Relaxed structures from a DFT study of an N vacancy near the interface of SiO2 on GaN(1-100)

They can include metastable forms and reference structures, such as a clean host or a free molecule. Learned potentials proposed many of the starting structures, and made any amorphous part.

A periodic cell (Ga160H8N159O140Si70, charge +3), relaxed in HSE06:
537
Lattice="12.7344 10.3688 0 -12.7344 10.3688 0 -0.7418 0.9081 25.2844" pbc="T T T"
N -1.84 4.702 0.397
N -1.844 15.074 0.417
Ga -1.882 2.738 0.5
Ga 1.403 2.824 0.648
N 1.399 4.765 0.644
N 4.573 4.844 0.62
Ga -1.804 7.96 0.637
Ga 1.395 8.081 0.588
N -1.881 9.906 0.644
N 10.848 9.89 0.638
N -11.277 10.039 0.599
N 1.465 10.057 0.602
Ga -1.826 13.104 0.587
N 4.578 15.215 0.628
Ga -1.814 18.298 0.628
Ga 1.394 18.403 0.582
N -5.015 4.62 0.692
Ga -4.991 8.026 0.687
Ga 7.734 8.027 0.686
Ga 1.405 13.171 0.679
Ga -8.095 13.268 0.725
N -5.026 14.986 0.696
N 1.396 15.124 0.661
Ga -8.169 8.054 0.785
Ga 4.555 8.081 0.794
N -8.115 10.018 0.829
N 4.621 10.028 0.824
Ga 4.593 13.26 0.797
N -5.037 9.996 0.905
N 7.696 9.998 0.901
Ga -4.994 13.076 0.929
Ga 7.722 13.078 0.924
Ga -0.256 5.478 1.395
Ga -0.258 15.785 1.449
Ga -0.224 0.218 1.452
N -0.228 2.183 1.523
Ga -3.401 5.379 1.525
Ga 2.971 5.532 1.539
Ga -0.213 10.624 1.492
Ga -3.396 15.737 1.533
Ga -6.562 5.433 1.64
Ga 6.178 5.444 1.639
N -3.384 7.321 1.621
N -0.182 7.399 1.582
N -0.223 12.573 1.576
Ga 2.971 15.843 1.576
N -3.395 17.688 1.621
N -0.189 17.744 1.566
N -6.57 7.378 1.682
N 2.918 7.446 1.671
N 6.155 7.381 1.684
Ga -9.752 10.634 1.666
Ga -3.384 10.59 1.714
Ga 9.341 10.584 1.708
Ga 2.987 10.669 1.687
N -3.334 12.533 1.719
N 9.417 12.538 1.718
N -9.767 12.6 1.672
N 2.984 12.619 1.684
N 2.924 17.793 1.654
Ga -6.583 10.641 1.827
Ga 6.145 10.649 1.829
N -6.637 12.589 1.83
N 6.118 12.586 1.83
Ga -0.587 2.958 3.176
Ga 3.327 3.001 3.312
N -0.235 4.8 3.322
N -0.228 15.183 3.347
N -3.377 4.78 3.411
N 2.983 4.838 3.419
Ga -0.199 8.027 3.418
N -0.201 9.983 3.373
Ga -0.219 13.208 3.413
N -3.392 15.151 3.412
N 2.972 15.208 3.433
Ga -0.253 18.306 3.389
N -0.231 20.338 3.353
Ga -3.429 2.834 3.511
Ga -6.557 8.004 3.516
Ga -3.38 7.988 3.456
Ga 2.94 8.047 3.499
Ga 6.159 8.02 3.516
Ga 9.336 7.974 3.455
N -3.378 9.941 3.519
N 9.35 9.941 3.517
N -9.751 9.985 3.487
N 2.964 9.996 3.497
Ga -3.349 13.199 3.513
Ga 2.966 13.24 3.502
N -6.586 15.179 3.49
N 6.161 15.179 3.486
Ga 2.994 18.329 3.473
N -6.583 9.961 3.605
N 6.146 9.964 3.604
Ga -6.516 13.236 3.6
Ga 6.14 13.231 3.602
Ga 1.351 5.433 4.329
Ga 1.352 15.806 4.34
N -1.761 2.182 4.407
Ga -4.969 5.435 4.392
Ga -1.814 5.464 4.358
Ga 4.582 5.497 4.42
N -8.174 7.391 4.428
N -4.96 7.377 4.418
N -1.771 7.389 4.385
N 1.356 7.365 4.409
N 4.538 7.415 4.424
N 7.757 7.378 4.418
Ga -11.394 10.092 4.371
Ga -1.766 10.605 4.379
Ga 1.354 10.64 4.371
Ga 10.945 10.578 4.385
N -1.767 12.563 4.407
N 1.359 12.596 4.378
Ga -4.958 15.805 4.393
Ga -1.799 15.781 4.35
Ga 4.56 15.806 4.405
N -1.794 17.74 4.39
N 1.356 17.821 4.411
Ga -8.176 10.601 4.466
Ga -4.952 10.596 4.455
Ga 4.537 10.632 4.457
Ga 7.761 10.596 4.455
N -8.188 12.572 4.47
N -4.945 12.559 4.452
N 4.536 12.587 4.456
N 7.767 12.559 4.453
Ga -1.806 2.86 6.243
N -4.967 4.793 6.227
N -1.793 4.801 6.191
N 1.367 4.797 6.188
N 4.562 4.812 6.234
Ga -1.78 8.033 6.237
Ga 1.372 8.037 6.248
N -11.366 9.973 6.238
N -1.78 9.979 6.219
N 1.37 9.984 6.206
N 10.954 9.971 6.217
Ga -1.791 13.203 6.24
Ga 1.364 13.219 6.221
N -4.973 15.162 6.228
N -1.8 15.161 6.199
N 1.365 15.189 6.188
N 4.566 15.172 6.238
Ga -1.788 18.373 6.24
Ga -8.175 8.014 6.276
Ga -4.969 8.017 6.262
Ga 4.552 8.046 6.273
Ga 7.757 8.018 6.263
N -8.187 9.976 6.272
N -4.972 9.969 6.273
N 4.546 9.987 6.271
N 7.761 9.97 6.273
Ga -8.156 13.242 6.291
Ga -4.956 13.209 6.281
Ga 4.554 13.216 6.279
Ga 7.762 13.21 6.281
Ga 1.373 18.324 6.309
Ga 1.373 2.977 6.633
N 2.95 12.579 7.145
N -0.227 2.186 7.158
Ga -6.565 5.431 7.16
Ga -3.387 5.435 7.165
Ga -0.249 5.471 7.164
Ga 2.988 5.478 7.157
N -6.578 7.384 7.167
N -3.362 7.381 7.154
N -0.196 7.396 7.198
N 2.953 7.404 7.196
N 6.146 7.388 7.165
Ga -9.766 10.589 7.184
Ga -6.57 10.609 7.173
Ga -3.366 10.612 7.165
Ga -0.202 10.618 7.162
Ga 2.947 10.624 7.167
Ga 6.15 10.617 7.17
Ga 9.355 10.608 7.166
N -9.761 12.558 7.155
N -6.572 12.571 7.161
N -3.375 12.568 7.183
N -0.211 12.574 7.154
N 6.166 12.573 7.164
N 9.368 12.568 7.173
Ga -6.553 15.812 7.165
Ga -3.377 15.793 7.163
Ga -0.225 15.787 7.16
Ga 2.962 15.793 7.15
N -3.372 17.748 7.156
N -0.213 17.749 7.214
N 2.968 17.755 7.212
Ga -0.225 20.954 7.178
N -3.376 4.786 8.993
N -0.218 4.79 8.98
N 2.955 4.792 8.962
Ga -6.584 8.014 9.017
Ga -3.359 8.022 8.996
Ga 6.143 8.023 9.015
N -9.777 9.972 8.996
N -6.586 9.967 8.983
N -3.377 9.975 8.987
N -0.202 9.973 8.986
N 2.956 9.979 8.987
N 6.145 9.97 8.982
N 9.354 9.974 8.986
Ga -9.739 13.21 9.044
Ga -6.553 13.214 9.005
Ga -3.385 13.206 9.031
Ga -0.221 13.207 8.991
Ga 2.961 13.208 8.979
Ga 6.163 13.213 9.002
Ga 9.334 13.207 9.03
N -6.564 15.164 8.989
N -3.381 15.157 8.996
N -0.221 15.165 8.993
N 2.957 15.168 8.973
N 6.175 15.166 8.991
Ga -3.366 18.384 8.998
N -0.205 20.337 8.994
Ga -0.254 2.841 9.053
Ga -0.177 8.031 9.069
Ga 2.956 8.04 9.071
Ga -0.184 18.38 9.083
Ga 2.962 18.388 9.084
N 1.37 2.179 9.857
Ga -4.965 5.407 9.946
Ga 4.567 5.448 9.888
Ga 1.371 5.464 9.918
N -4.963 7.36 9.859
N -1.776 7.369 9.948
N 7.763 7.36 9.859
Ga -8.171 10.582 9.925
Ga -4.989 10.624 9.883
Ga -1.785 10.613 9.916
Ga 1.38 10.588 9.944
Ga 4.551 10.598 9.915
Ga 7.735 10.624 9.882
Ga 10.937 10.598 9.927
N -8.149 12.547 9.878
N -1.797 12.572 9.941
N 1.371 12.551 9.862
N 4.566 12.558 9.866
N 7.741 12.581 9.949
Ga -4.962 15.777 9.947
Ga 1.371 15.822 9.918
Ga 4.562 15.808 9.886
N -1.816 2.194 9.952
Ga -1.811 5.42 9.964
N -8.177 7.392 9.983
N 4.548 7.393 9.976
Ga -11.355 10.573 9.955
N -4.988 12.581 9.951
Ga -1.805 15.781 9.963
N -1.785 17.738 9.956
N 1.402 7.402 10.073
N 1.401 17.771 10.081
Ga 1.377 13.239 11.647
Ga 1.376 2.87 11.658
N 1.362 4.829 11.712
N 4.561 4.798 11.676
Ga -4.957 8.033 11.652
Ga 7.773 8.033 11.653
N 10.948 9.95 11.73
N -8.199 9.954 11.733
N -5.01 9.977 11.672
N -1.783 9.953 11.722
N 4.532 9.957 11.724
N 7.722 9.978 11.671
Ga -8.168 13.212 11.691
Ga 4.553 13.213 11.675
N 1.362 15.203 11.719
N 4.563 15.17 11.68
Ga -1.801 2.848 11.805
N -4.944 4.773 11.795
N -1.826 4.794 11.801
Ga -1.773 8.006 11.782
N -11.349 9.929 11.765
N 1.386 9.931 11.757
Ga -5.016 13.201 11.825
Ga -1.789 13.217 11.787
Ga 7.71 13.201 11.823
N -4.948 15.142 11.796
N -1.828 15.165 11.805
Ga -1.777 18.368 11.79
Ga -8.155 8.018 11.861
Ga 4.575 8.025 11.856
Ga 1.415 8.016 12.032
Ga 1.415 18.377 12.039
N -9.782 12.589 12.515
N 2.95 12.593 12.518
N -0.165 2.143 12.613
N -6.479 7.328 12.607
N 6.249 7.329 12.605
N -3.41 7.419 12.646
Ga -3.404 10.579 12.597
Ga 9.321 10.577 12.602
N -3.393 12.512 12.641
N -0.162 12.514 12.612
N 9.333 12.511 12.647
N -3.416 17.788 12.649
Ga 2.986 5.41 12.661
Ga -6.593 10.54 12.676
Ga -0.2 10.547 12.697
Ga 6.133 10.543 12.67
Ga -9.77 10.609 12.728
Ga 2.961 10.615 12.722
N -6.636 12.503 12.728
N 6.092 12.504 12.721
Ga -6.586 15.745 12.659
Ga 6.148 15.742 12.659
Ga 2.986 15.776 12.663
Ga -0.204 20.91 12.705
Ga -3.393 5.442 12.819
Ga -0.212 5.37 12.756
Ga -0.213 15.735 12.759
Ga -3.393 15.808 12.819
N -0.24 7.321 12.904
N -0.242 17.689 12.91
N 3.1 7.364 13.1
N 3.102 17.735 13.103
H -3.363 12.782 13.624
H 9.356 12.78 13.631
O 2.878 4.436 14.149
O -0.178 4.336 14.244
O -6.636 9.525 14.186
O 6.094 9.527 14.181
O -3.576 9.768 14.185
O 9.157 9.766 14.19
H -9.85 10.269 14.207
H 2.887 10.265 14.2
Si 0.038 13.124 14.249
Si -9.841 13.222 14.165
Si 2.893 13.225 14.165
O -6.755 14.768 14.175
O 2.883 14.809 14.155
O 5.989 14.766 14.176
Si 0.038 2.757 14.251
Si -6.357 7.956 14.258
Si 6.371 7.959 14.256
Si -3.515 8.176 14.257
O -0.222 9.608 14.26
Si -6.977 13.2 14.339
Si 5.755 13.198 14.334
O -0.186 14.703 14.25
Si -3.521 18.543 14.261
O -0.226 19.976 14.269
Si -0.582 8.074 14.517
Si -0.586 18.44 14.523
O -3.265 5.031 14.585
O -3.283 15.403 14.588
O 1.508 2.286 14.774
O -8.463 12.71 14.811
O 1.508 12.659 14.777
O 4.271 12.712 14.812
O -7.522 7.064 14.933
O 5.208 7.065 14.931
Si 3.635 7.477 14.893
O -4.901 7.591 14.885
O 7.826 7.593 14.886
O -2.126 7.751 14.931
Si 3.639 17.847 14.895
O -2.131 18.118 14.934
O -1.084 12.29 15.049
O -1.088 1.931 15.053
O -6.071 12.521 15.448
O 6.662 12.512 15.44
O -9.03 8.912 15.681
O 3.697 8.91 15.681
O 2.85 6.442 15.841
O 0.165 7.381 15.755
O 2.85 16.816 15.843
O 0.16 17.748 15.762
Si -3.38 4.714 16.159
Si -3.385 15.079 16.161
O -4.846 14.511 16.509
O 7.896 14.499 16.491
Si -1.369 2.304 16.599
O -2.349 3.552 16.598
Si -1.375 12.663 16.591
O -2.367 13.901 16.581
Si -5.47 13.078 16.837
Si 7.269 13.071 16.825
O 8.249 11.851 17.138
O -3.143 5.883 17.244
O -4.495 11.857 17.155
O -3.12 16.241 17.246
O 0.034 2.724 17.261
Si -8.834 9.163 17.29
Si 3.895 9.16 17.29
O 0.02 13.097 17.26
Si 0.096 7.582 17.377
O -1.965 11.4 17.397
O 10.776 11.409 17.405
Si 0.097 17.953 17.383
Si 2.782 6.41 17.474
Si 2.786 16.784 17.476
O 0.398 9.156 17.58
O -9.941 10.29 17.642
O 2.79 10.288 17.645
O 0.399 19.528 17.579
O 1.242 6.581 17.929
O 1.247 16.955 17.933
O -9.103 7.708 17.961
O 3.625 7.704 17.961
O -7.45 9.631 18.011
O 5.28 9.627 18.008
O -6.439 13.337 18.083
O 6.312 13.332 18.079
O 3.414 5.092 18.152
O -1.258 7.282 18.178
Si -3.372 11.45 18.194
Si 9.362 11.445 18.19
O 3.422 15.468 18.154
O -1.254 17.655 18.191
Si -11.294 9.988 18.476
Si 1.436 9.989 18.478
Si -2.624 6.547 18.615
Si -2.619 16.91 18.62
Si 0.433 2.504 18.808
O -3.697 10.03 18.805
O 9.037 10.021 18.793
Si 0.433 12.877 18.803
O 1.64 3.466 19.13
O -3.793 7.521 19.145
O -11.919 11.335 19.06
O 0.808 11.336 19.052
O 1.652 13.829 19.106
O -3.799 17.88 19.134
Si 3.1 4.027 19.339
O -3.307 12.605 19.327
O 9.412 12.596 19.328
Si 3.106 14.396 19.334
O -8.586 13.183 19.392
O 4.159 13.189 19.384
Si -7.004 12.934 19.529
Si 5.74 12.934 19.524
Si -7.103 9.856 19.604
Si 5.629 9.855 19.6
O 1.836 9.018 19.682
O 1.842 19.38 19.673
O -0.786 2.93 19.756
Si -4.18 8.911 19.84
Si 8.55 8.902 19.827
O 6.041 11.393 19.844
O -0.773 13.309 19.764
O -2.306 5.605 19.92
O -6.697 11.396 19.851
O -2.304 15.975 19.931
O 6.94 8.991 20.043
O -5.792 8.995 20.051
Si -2.141 2.394 20.421
Si -2.128 12.766 20.423
O -8.417 9.565 20.529
O 4.316 9.569 20.528
O 6.386 13.791 20.748
O 3.131 4.688 20.805
Si -9.815 8.784 20.828
Si 2.917 8.791 20.834
O -6.36 13.795 20.752
O 3.125 15.051 20.803
O 3.307 7.248 20.929
O 3.306 17.611 20.93
O -1.833 11.29 20.976
O 10.887 11.291 20.983
O -4.574 5.336 21.158
O 5.482 5.839 21.23
O -3.312 9.107 21.215
O 9.42 9.096 21.201
O -4.57 15.698 21.165
O 5.476 16.197 21.231
Si -2.975 5.081 21.301
Si -2.97 15.445 21.313
O -2.646 3.504 21.476
Si 3.883 5.897 21.514
O -2.64 13.868 21.481
Si -6.046 15.165 21.536
Si 6.687 15.163 21.534
Si 3.876 16.257 21.518
O -0.679 8.99 21.787
Si -2.023 9.916 21.789
O -0.676 19.356 21.763
Si -2.026 20.271 21.775
O -10.673 9.171 22.137
O 2.065 9.169 22.148
O -2.397 5.765 22.698
O -2.394 16.124 22.709
Si 0.585 9.297 22.784
Si 0.581 19.661 22.767
O 3.497 5.795 23.104
O -12.436 10.877 23.115
O 0.309 10.878 23.128
O 3.492 16.157 23.106
O -6.035 15.066 23.169
O 6.709 15.064 23.167
O -2.218 10.416 23.315
O 10.522 10.383 23.309
O 8.209 11.029 23.825
O -4.525 11.068 23.833
O 2.63 11.285 23.848
O -7.312 11.055 23.896
O 5.43 11.087 23.892
O -10.115 11.232 23.855
O -4.464 6.638 23.959
O -4.461 16.996 23.968
Si -2.861 6.481 24.073
O -7.102 6.838 24.146
O 5.635 6.844 24.149
Si -2.855 16.83 24.09
O 0.553 18.808 24.139
Si -5.834 5.873 24.238
O 0.559 8.437 24.155
Si -11.642 11.652 24.244
Si -5.833 16.24 24.243
O -2.624 2.572 24.328
Si 4.045 6.639 24.346
Si -2.987 11.415 24.276
Si 9.744 11.379 24.26
Si 1.095 11.675 24.252
O 0.802 2.849 24.367
O -2.267 7.915 24.386
O -2.647 12.977 24.367
O 0.786 13.235 24.365
Si 4.04 16.993 24.354
O -2.275 18.278 24.372
O -9.263 8.1 24.516
O 3.464 8.102 24.533
H 7.037 8.748 24.458
H -5.686 8.751 24.458
Si -5.882 11.542 24.542
Si 6.864 11.544 24.536
Si -8.71 11.651 24.487
Si 4.033 11.688 24.494
O -8.697 13.247 24.508
O 4.099 13.278 24.548
O -5.845 13.115 24.664
O 6.998 13.114 24.657
H 0.696 6.005 24.96
H 0.687 16.361 24.978
